Relaxed crystal structures

Fe3CoSi4 (R3), relaxed in r2SCAN:
{"group": "R3", "cell": {"a": 6.251, "c": 7.657}, "sites": [["Co", "3a", 0, 0, 0.138], ["Fe", "9b", 0.075, 0.6481, 0.2839], ["Si", "3a", 0, 0, 0.8434], ["Si", "9b", 0.6069, 0.7101, 0.048]]}

FeNi6Al (P4/mmm), relaxed in r2SCAN:
{"group": "P4/mmm", "cell": {"a": 3.525, "c": 7.029}, "sites": [["Al", "1a", 0, 0, 0], ["Fe", "1b", 0, 0, 0.5], ["Ni", "1c", 0.5, 0.5, 0], ["Ni", "1d", 0.5, 0.5, 0.5], ["Ni", "4i", 0, 0.5, 0.2534]]}

Fe2Co4SiAs (P4/mmm), relaxed in r2SCAN:
{"group": "P4/mmm", "cell": {"a": 4.014, "c": 5.697}, "sites": [["Si", "1a", 0, 0, 0], ["As", "1d", 0.5, 0.5, 0.5], ["Fe", "1c", 0.5, 0.5, 0], ["Fe", "1b", 0, 0, 0.5], ["Co", "4i", 0, 0.5, 0.2449]]}

FeCo5Ge2 (P4/mmm), relaxed in r2SCAN:
{"group": "P4/mmm", "cell": {"a": 4.01, "c": 5.667}, "sites": [["Ge", "1a", 0, 0, 0], ["Ge", "1d", 0.5, 0.5, 0.5], ["Fe", "1c", 0.5, 0.5, 0], ["Co", "1b", 0, 0, 0.5], ["Co", "4i", 0, 0.5, 0.2501]]}

Fe2Co3NiGaSi (Pmn21), relaxed in r2SCAN:
{"group": "Pmn2_1", "cell": {"a": 4, "b": 8.008, "c": 5.669}, "sites": [["Ga", "2a", 0, 0.1254, 0], ["Fe", "2a", 0, 0.1269, 0.5043], ["Ni", "2a", 0, 0.8674, 0.7552], ["Co", "2a", 0, 0.8722, 0.2457], ["Si", "2a", 0, 0.6228, 0.0008], ["Fe", "2a", 0, 0.6233, 0.4953], ["Co", "2a", 0, 0.3801, 0.7461], ["Co", "2a", 0, 0.3772, 0.2535]]}

Fe3Co5NiGaSi2 (Pmn21), relaxed in r2SCAN:
{"group": "Pmn2_1", "cell": {"a": 3.988, "b": 11.968, "c": 5.642}, "sites": [["Ga", "2a", 0, 0.0841, 0], ["Fe", "2a", 0, 0.085, 0.5036], ["Ni", "2a", 0, 0.911, 0.7543], ["Co", "2a", 0, 0.914, 0.2458], ["Si", "2a", 0, 0.7474, -0.0003], ["Fe", "2a", 0, 0.7469, 0.4953], ["Co", "2a", 0, 0.2545, 0.7454], ["Co", "2a", 0, 0.2534, 0.2528], ["Si", "2a", 0, 0.4171, -0.0015], ["Fe", "2a", 0, 0.4181, 0.4979], ["Co", "2a", 0, 0.5828, 0.749], ["Co", "2a", 0, 0.5821, 0.2476]]}

Fe5Co9NiSi5 (Pmn21), relaxed in r2SCAN:
{"group": "Pmn2_1", "cell": {"a": 3.961, "b": 19.801, "c": 5.609}, "sites": [["Si", "2a", 0, 0.0497, 0.002], ["Fe", "2a", 0, 0.0504, 0.5042], ["Ni", "2a", 0, 0.9489, 0.7515], ["Co", "2a", 0, 0.9504, 0.2518], ["Si", "2a", 0, 0.8498, 0.0002], ["Fe", "2a", 0, 0.8493, 0.4982], ["Co", "2a", 0, 0.1503, 0.7507], ["Co", "2a", 0, 0.1498, 0.2499], ["Si", "2a", 0, 0.2502, -0.0003], ["Fe", "2a", 0, 0.2501, 0.4994], ["Co", "2a", 0, 0.7499, 0.7497], ["Co", "2a", 0, 0.7497, 0.2491], ["Si", "2a", 0, 0.6498, -0.0007], ["Fe", "2a", 0, 0.6499, 0.4994], ["Co", "2a", 0, 0.3501, 0.7493], ["Co", "2a", 0, 0.3501, 0.2493], ["Si", "2a", 0, 0.45, -0.0007], ["Fe", "2a", 0, 0.45, 0.4994], ["Co", "2a", 0, 0.55, 0.7494], ["Co", "2a", 0, 0.5499, 0.2493]]}

Fe5Co9NiSi5 (Imm2), relaxed in r2SCAN:
{"group": "Imm2", "cell": {"a": 3.96, "b": 19.792, "c": 5.612}, "sites": [["Si", "2a", 0, 0, 0], ["Fe", "2a", 0, 0, 0.5035], ["Ni", "2b", 0, 0.5, 0.7491], ["Co", "2b", 0, 0.5, 0.2492], ["Co", "4d", 0, 0.0995, 0.2487], ["Co", "4d", 0, 0.1002, 0.7485], ["Si", "4d", 0, 0.4001, -0.0016], ["Fe", "4d", 0, 0.3996, 0.4969], ["Si", "4d", 0, 0.2, -0.0018], ["Fe", "4d", 0, 0.2, 0.4981], ["Co", "4d", 0, 0.2998, 0.2477], ["Co", "4d", 0, 0.3, 0.7484]]}

Fe5Co9NiSi5 (P21), relaxed in r2SCAN:
{"group": "P2_1", "cell": {"a": 19.871, "b": 5.565, "c": 3.976, "beta": 91.22}, "sites": [["Si", "2a", 0.0498, 0.002, 0.7239], ["Fe", "2a", 0.0495, 0.5037, 0.719], ["Ni", "2a", 0.9472, 0.7506, 0.7846], ["Co", "2a", 0.949, 0.2519, 0.7807], ["Si", "2a", 0.8495, 0.0003, 0.7853], ["Fe", "2a", 0.8486, 0.4988, 0.7863], ["Co", "2a", 0.1505, 0.7504, 0.7155], ["Co", "2a", 0.1504, 0.2504, 0.7119], ["Si", "2a", 0.2502, 0.0001, 0.724], ["Fe", "2a", 0.2503, 0.4999, 0.7239], ["Co", "2a", 0.7494, 0.7503, 0.7763], ["Co", "2a", 0.7493, 0.2494, 0.7757], ["Si", "2a", 0.6497, -0.0002, 0.7657], ["Fe", "2a", 0.6497, 0.4999, 0.7656], ["Co", "2a", 0.3503, 0.75, 0.7344], ["Co", "2a", 0.3503, 0.2498, 0.7343], ["Si", "2a", 0.4501, -0.0001, 0.7448], ["Fe", "2a", 0.4501, 0.4999, 0.7448], ["Co", "2a", 0.5499, 0.75, 0.7552], ["Co", "2a", 0.5499, 0.2498, 0.7552]]}
